Relaxed structures: Im-3m Na(100) on P4/mmm MnPt(001)

1 cell of Na(100) on 1 of MnPt(001), with [010] along [110]; the film is strained by −4.5% and −4.5% in the plane and +7.7% along its normal. The learned potential PET-MAD placed the film on the substrate, for up to three pairs of terminations. DFT then relaxed up to 6 Å on each side of the interface, with the rest of the substrate held and the rest of the film rigid, and the same atoms of each slab alone.

The strained slab of Im-3m Na(100) alone (Na6), relaxed in r2SCAN+rVV10:
6
Lattice="3.9959 0 0 0 3.9959 0 0 0 25.6" pbc="T T F"
Na 0.321 3.69 7.173
Na 2.317 1.694 9.401
Na 0.319 3.694 11.67
Na 2.317 1.698 13.937
Na 0.311 3.685 16.176
Na 2.311 1.689 18.448

The interface (Mn8Na6Pt8), relaxed in r2SCAN+rVV10:
22
Lattice="3.9959 0 0 0 3.9959 0 0 0 40.32" pbc="T T F"
Pt 1.998 0 7.156
Pt 0 1.998 7.156
Mn 0 0 8.98
Mn 1.998 1.998 8.98
Pt 1.998 0 10.805
Pt 0 1.998 10.805
Mn 0 0 12.629
Mn 1.998 1.998 12.629
Pt 1.998 0 14.454
Pt 0 1.998 14.454
Mn 0.001 0.003 16.263
Mn 1.999 2.001 16.263
Pt 2.001 0.007 18.119
Pt 0.002 2.004 18.114
Mn 0.004 0.008 19.907
Mn 2.002 2.01 19.907
Na 2.036 0.1 22.372
Na 0.051 2.125 24.21
Na 2.063 0.142 26.465
Na 0.073 2.143 28.719
Na 2.063 0.133 30.959
Na 0.067 2.134 33.231
